Relaxed structures: F-43m BeSe(110) on Ia-3 Dy2O3(110)

4 cells of BeSe(110) on 1 of Dy2O3(110), with [1-11] along [1-1-1]; the film is strained by +2.5% and +2.5% in the plane and −0.9% along its normal. The learned potential PET-MAD placed the film on the substrate, for up to three pairs of terminations. DFT then relaxed up to 6 Å on each side of the interface, with the rest of the substrate held and the rest of the film rigid, and the same atoms of each slab alone.

The interface (40 Be, 40 Dy, 60 O and 40 Se atoms), relaxed in r2SCAN+rVV10:
180
Lattice="9.1537 0 0 -3.0512 8.6302 0 0 0 50.4" pbc="T T F"
O 0.855 4.252 7.63
O 3.824 2.335 7.691
Dy 4.31 0.214 7.816
O 6.643 5.915 7.848
O 2.444 6.97 7.888
Dy 1.538 2.22 7.996
Dy 4.603 6.518 8.026
O 2.265 0.017 8.239
O -0.663 1.954 8.2
Dy -1.241 4.162 8.174
Dy 1.72 5.336 9.341
O 5.243 0.812 9.64
O 4.033 5.219 9.618
O 5.244 7.819 9.579
Dy 4.401 2.991 9.731
Dy -1.712 7.254 9.655
O 2.08 3.1 9.916
O 6.592 3.377 9.876
O -0.466 5.39 9.876
Dy 7.465 1.255 9.981
O -0.734 8.53 11.291
O 2.052 6.427 11.366
Dy 4.372 6.618 11.411
Dy 4.572 0 11.643
O -0.462 2.306 11.556
Dy -1.512 4.323 11.63
O 6.577 6.33 11.694
Dy 1.731 2.022 11.859
O 4.048 2.21 11.859
O 6.841 0.073 11.954
O 6.577 3.229 13.331
O 4.048 5.572 13.342
Dy -1.329 7.412 13.256
O -0.475 5.248 13.42
Dy 7.825 1.357 13.496
Dy 1.722 5.672 13.496
O 2.054 3.459 13.573
O 0.852 0.805 13.661
Dy 4.38 3.375 13.737
O 0.852 7.831 13.651
O 3.904 8.624 15.045
Dy 7.432 4.454 15.124
O -2.324 6.708 15.134
O 3.779 1.839 15.276
Dy 1.526 2.158 15.365
Dy 4.577 6.473 15.365
O -0.727 2.476 15.453
O 2.324 6.237 15.596
Dy 1.722 8.491 15.606
O 5.25 4.321 15.685
Dy 7.825 0.94 16.993
O 2.199 3.51 17.068
O -0.852 5.114 17.079
O 0.997 0.856 17.157
Dy 4.38 2.958 17.233
Dy -1.722 7.273 17.233
O 0.475 7.698 17.31
O 5.628 1.086 17.398
O 5.106 7.374 17.388
Dy 1.329 5.533 17.474
O 5.375 4.233 18.782
O 8.157 2.112 18.871
Dy 1.329 2.297 18.861
O 2.577 6.612 19.013
Dy 4.577 0 19.102
Dy -1.526 4.315 19.102
O 3.526 2.018 19.19
Dy 4.774 6.334 19.343
O -2.054 6.518 19.333
O 0.727 4.397 19.422
O 1.007 1.26 20.821
Dy 4.764 3.097 20.78
O 0.458 7.561 20.815
O 5.615 0.93 20.924
Dy 7.816 1.342 20.947
Dy 1.714 5.676 20.962
O 5.105 7.775 21.019
O 6.984 3.519 21.102
O 3.889 5.143 21.096
Dy -1.748 7.698 21.197
Dy 4.319 0.145 22.619
O 3.712 2.32 22.611
O 0.824 4.297 22.552
O 6.795 6.187 22.798
Dy 4.504 6.463 22.841
Dy 1.507 2.135 22.873
O 2.278 6.841 22.9
O 8.47 1.71 23.068
Dy -1.397 4.17 23.059
O -0.915 8.572 23.183
O 3.799 4.908 24.039
O 6.369 2.985 24.077
Dy 1.713 5.248 24.406
Dy 4.349 3.014 24.741
Dy -1.785 7.257 24.673
O 5.08 0.735 24.755
Dy 7.287 1.174 24.788
O 2.023 3.064 24.924
O 5.176 7.671 24.861
O -0.585 5.427 24.991
Be 4.672 0.21 26.14
Be 4.787 6.981 26.249
Be 1.696 2.562 26.335
Be -1.103 4.848 26.366
Se 2.498 0.443 26.527
Se 5.751 4.955 26.518
Se -0.478 2.702 26.625
Se 2.562 6.92 26.558
Se 5.621 1.619 28.111
Se 2.627 3.745 28.182
Se 5.614 8.091 28.21
Be 7.883 1.586 28.348
Be 4.933 3.806 28.264
Se -0.432 5.923 28.275
Be 1.827 5.875 28.341
Be -1.258 8.042 28.342
Be 4.876 0.533 30.006
Be 1.843 2.673 30.032
Be 4.873 6.993 30.039
Se 2.601 0.536 30.075
Se -0.449 2.692 30.089
Be -1.229 4.826 30.061
Se 5.653 4.852 30.079
Se 2.605 7.014 30.08
Se 5.648 1.609 31.852
Be 7.928 1.596 31.853
Se 2.597 3.766 31.852
Be 4.876 3.754 31.853
Se -0.455 5.924 31.852
Be 1.825 5.911 31.853
Be -1.226 8.069 31.853
Se 5.648 8.081 31.852
Se 2.597 0.53 33.66
Be 4.876 0.517 33.66
Se -0.455 2.687 33.66
Be 1.825 2.675 33.66
Be -1.226 4.832 33.66
Se 5.648 4.845 33.66
Se 2.597 7.002 33.66
Be 4.876 6.99 33.66
Se 5.648 1.609 35.467
Be 7.928 1.596 35.467
Se 2.597 3.766 35.467
Be 4.876 3.754 35.467
Se -0.455 5.924 35.467
Be 1.825 5.911 35.467
Be -1.226 8.069 35.467
Se 5.648 8.081 35.467
Se 2.597 0.53 37.273
Be 4.876 0.517 37.274
Se -0.455 2.687 37.273
Be 1.825 2.675 37.274
Be -1.226 4.832 37.274
Se 5.648 4.845 37.273
Se 2.597 7.002 37.273
Be 4.876 6.99 37.274
Se 5.642 1.601 39.075
Be 7.925 1.593 39.057
Se 2.59 3.759 39.075
Be 4.873 3.751 39.057
Se -0.461 5.916 39.075
Be 1.822 5.909 39.057
Be -1.229 8.066 39.057
Se 5.642 8.074 39.075
Se 2.599 0.535 40.877
Be 4.878 0.521 40.922
Se -0.452 2.692 40.877
Be 1.826 2.679 40.922
Be -1.225 4.836 40.922
Se 5.65 4.85 40.877
Se 2.599 7.007 40.877
Be 4.878 6.994 40.922
Be 7.711 1.291 42.223
Be 4.66 3.449 42.223
Be 1.609 5.606 42.223
Be -1.442 7.764 42.223
Se 5.612 1.559 42.751
Se 2.561 3.717 42.751
Se -0.49 5.874 42.751
Se 5.612 8.032 42.751

The strained slab of F-43m BeSe(110) alone (40 Be and 40 Se atoms), relaxed in r2SCAN+rVV10:
80
Lattice="9.1537 0 0 -3.0512 8.6302 0 0 0 30.24" pbc="T T F"
Se 2.58 0.497 6.931
Se -0.471 2.654 6.932
Se 5.632 4.812 6.932
Se 2.581 6.969 6.932
Be 4.679 0.227 7.459
Be 1.629 2.386 7.46
Be -1.422 4.543 7.461
Be 4.68 6.702 7.461
Se 5.67 1.63 8.805
Be 7.949 1.617 8.761
Se 2.619 3.786 8.806
Be 4.898 3.775 8.762
Se -0.433 5.945 8.807
Be 1.846 5.931 8.761
Be -1.205 8.09 8.761
Se 5.669 8.102 8.806
Se 2.611 0.538 10.609
Be 4.894 0.531 10.626
Se -0.441 2.696 10.609
Be 1.842 2.688 10.627
Be -1.209 4.846 10.626
Se 5.662 4.854 10.61
Se 2.61 7.011 10.609
Be 4.893 7.004 10.626
Se 5.668 1.625 12.41
Be 7.948 1.613 12.41
Se 2.617 3.783 12.41
Be 4.897 3.771 12.41
Se -0.434 5.94 12.41
Be 1.846 5.928 12.41
Be -1.206 8.086 12.41
Se 5.668 8.098 12.41
Se 2.617 0.546 14.217
Be 4.897 0.534 14.217
Se -0.434 2.704 14.217
Be 1.845 2.692 14.217
Be -1.206 4.849 14.217
Se 5.668 4.862 14.217
Se 2.617 7.019 14.217
Be 4.897 7.007 14.217
Se 5.668 1.625 16.024
Be 7.948 1.613 16.024
Se 2.617 3.783 16.024
Be 4.897 3.771 16.024
Se -0.434 5.94 16.024
Be 1.846 5.928 16.024
Be -1.206 8.086 16.024
Se 5.668 8.098 16.024
Se 2.617 0.546 17.831
Be 4.897 0.534 17.831
Se -0.434 2.704 17.831
Be 1.845 2.692 17.831
Be -1.206 4.849 17.831
Se 5.668 4.862 17.831
Se 2.617 7.019 17.831
Be 4.897 7.007 17.831
Se 5.662 1.618 19.632
Be 7.945 1.61 19.615
Se 2.611 3.775 19.632
Be 4.894 3.768 19.615
Se -0.44 5.933 19.632
Be 1.843 5.925 19.615
Be -1.209 8.083 19.615
Se 5.662 8.091 19.632
Se 2.619 0.551 21.435
Se -0.432 2.709 21.435
Se 5.67 4.867 21.435
Se 2.619 7.024 21.435
Be 4.898 0.538 21.479
Be 1.847 2.696 21.479
Be -1.205 4.853 21.479
Be 4.898 7.011 21.479
Be 7.731 1.308 22.781
Be 4.68 3.466 22.781
Be 1.629 5.623 22.781
Be -1.422 7.781 22.781
Se 5.632 1.576 23.309
Se 2.581 3.734 23.309
Se -0.47 5.891 23.309
Se 5.632 8.049 23.309

The interface (40 Be, 40 Dy, 60 O and 40 Se atoms), relaxed in r2SCAN+rVV10:
180
Lattice="9.1537 0 0 -3.0512 8.6302 0 0 0 50.4" pbc="T T F"
O 5.145 0.819 7.616
O 5.414 7.994 7.627
Dy 1.732 5.115 7.66
O 3.921 5.131 7.699
O -0.434 5.513 7.825
Dy 4.372 2.923 7.861
O 2.042 3.065 7.949
Dy -1.75 7.255 7.878
Dy 7.298 1.181 8.038
O 6.482 3.267 8.012
Dy 4.388 6.594 9.242
O -0.758 8.537 9.246
O 2.034 6.392 9.373
O -0.49 2.267 9.531
Dy -1.495 4.277 9.497
O 6.594 6.322 9.65
Dy 1.499 8.612 9.563
Dy 1.683 2.012 9.849
O 6.784 0.093 9.898
O 4.015 2.174 9.888
O 6.587 3.245 11.312
O 4.064 5.603 11.289
Dy -1.329 7.393 11.263
O -0.474 5.253 11.395
Dy 7.806 1.363 11.475
Dy 1.725 5.671 11.49
O 2.048 3.466 11.56
O 0.833 7.826 11.634
O 0.847 0.788 11.65
Dy 4.392 3.39 11.713
O 3.904 8.624 13.025
Dy 7.432 4.454 13.104
O -2.324 6.708 13.114
O 3.779 1.839 13.257
Dy 1.526 2.158 13.345
Dy 4.577 6.473 13.345
O -0.727 2.476 13.434
O 2.324 6.237 13.576
Dy 1.722 8.491 13.586
O 5.25 4.321 13.665
Dy 7.825 0.94 14.973
O 2.199 3.51 15.049
O 0.997 0.856 15.137
O -0.852 5.114 15.059
Dy 4.38 2.958 15.214
Dy -1.722 7.273 15.214
O 0.475 7.698 15.29
O 5.628 1.086 15.379
O 5.106 7.374 15.368
Dy 1.329 5.533 15.454
Dy 1.329 2.297 16.841
O 5.375 4.233 16.762
O 8.157 2.112 16.851
O 2.577 6.612 16.994
Dy 4.577 0 17.082
Dy -1.526 4.315 17.082
O 3.526 2.018 17.171
Dy 4.774 6.334 17.323
O -2.054 6.518 17.313
O 0.727 4.397 17.402
Dy 4.774 3.097 18.71
O 0.997 1.256 18.796
O 0.475 7.545 18.785
O 5.628 0.932 18.874
Dy 7.825 1.357 18.951
Dy 1.722 5.672 18.951
O 5.106 7.774 19.027
O 6.955 3.516 19.105
O 3.904 5.12 19.116
Dy -1.722 7.691 19.191
O 0.826 4.287 20.482
Dy 4.385 0.136 20.587
O 3.784 2.388 20.605
O 6.828 6.162 20.749
Dy 1.521 2.134 20.838
Dy 4.581 6.479 20.813
O 2.339 6.79 20.857
O 8.396 1.901 21.068
Dy -1.332 4.175 21.052
O -0.866 8.607 21.104
Dy 1.747 5.252 22.4
O 5.268 0.846 22.564
O 4.098 5.156 22.577
O 5.243 7.802 22.621
Dy 4.376 2.954 22.712
Dy -1.716 7.304 22.719
O 2.128 3.066 22.831
O 6.585 3.434 22.834
O -0.482 5.436 22.854
Dy 7.471 1.244 23.007
O 2.365 0.143 23.92
O 2.175 6.652 23.929
O -0.313 2.508 24.174
Dy 4.314 6.606 24.287
Dy -1.456 4.307 24.46
Dy 1.464 8.561 24.471
Dy 1.717 1.977 24.709
O 6.767 0.063 24.947
O 3.982 2.181 24.886
O 6.541 6.244 24.89
Be 7.208 0.572 26.318
Be 4.301 2.708 26.278
Be -2.17 6.842 26.252
Se 3.306 4.762 26.454
Se 0.176 6.78 26.494
Se 0.261 0.343 26.593
Se 6.468 2.697 26.572
Be 1.25 5.026 27.036
Se 3.33 1.469 28.173
Se 3.274 7.965 28.211
Be 1.068 1.399 28.32
Se 0.264 3.588 28.303
Be 4.075 5.841 28.315
Se 6.323 5.805 28.258
Be 1.002 7.948 28.291
Be 7.1 3.707 28.365
Be 7.101 0.394 30.048
Be 4.068 2.545 30.043
Se 0.239 0.387 30.114
Se 6.344 2.543 30.106
Be 1.038 4.734 30.119
Se 3.298 4.703 30.084
Be -2.053 6.881 30.065
Se 0.235 6.864 30.093
Be 1.014 1.482 31.881
Se 3.294 1.47 31.88
Se 0.243 3.627 31.88
Be 7.117 3.64 31.881
Be 4.066 5.797 31.881
Se 6.345 5.785 31.88
Se 3.294 7.942 31.88
Be 1.014 7.955 31.881
Se 0.243 0.391 33.687
Be 7.117 0.403 33.688
Se 6.345 2.549 33.687
Be 4.066 2.561 33.688
Be 1.014 4.718 33.688
Se 3.294 4.706 33.687
Be -2.037 6.876 33.688
Se 0.243 6.864 33.687
Be 1.014 1.482 35.495
Se 3.294 1.47 35.494
Se 0.243 3.627 35.494
Be 7.117 3.64 35.495
Be 4.066 5.797 35.495
Se 6.345 5.785 35.494
Se 3.294 7.942 35.494
Be 1.014 7.955 35.495
Se 0.243 0.391 37.301
Be 7.117 0.403 37.302
Se 6.345 2.549 37.301
Be 4.066 2.561 37.302
Be 1.014 4.718 37.302
Se 3.294 4.706 37.301
Be -2.037 6.876 37.302
Se 0.243 6.864 37.301
Be 1.016 1.486 39.085
Se 3.299 1.478 39.103
Se 0.248 3.636 39.103
Be 7.118 3.643 39.085
Be 4.067 5.801 39.085
Se 6.35 5.793 39.103
Be 1.016 7.958 39.085
Se 3.299 7.951 39.103
Se 0.239 0.387 40.905
Be 7.114 0.401 40.949
Se 6.341 2.545 40.905
Be 4.062 2.559 40.949
Be 1.011 4.716 40.949
Se 3.29 4.702 40.905
Be -2.04 6.874 40.949
Se 0.239 6.86 40.905
Be 1.23 1.788 42.251
Be 7.332 3.945 42.251
Be 4.281 6.103 42.251
Be 1.23 8.261 42.251
Se 3.328 1.52 42.779
Se 0.277 3.678 42.779
Se 6.38 5.835 42.779
Se 3.328 7.993 42.779
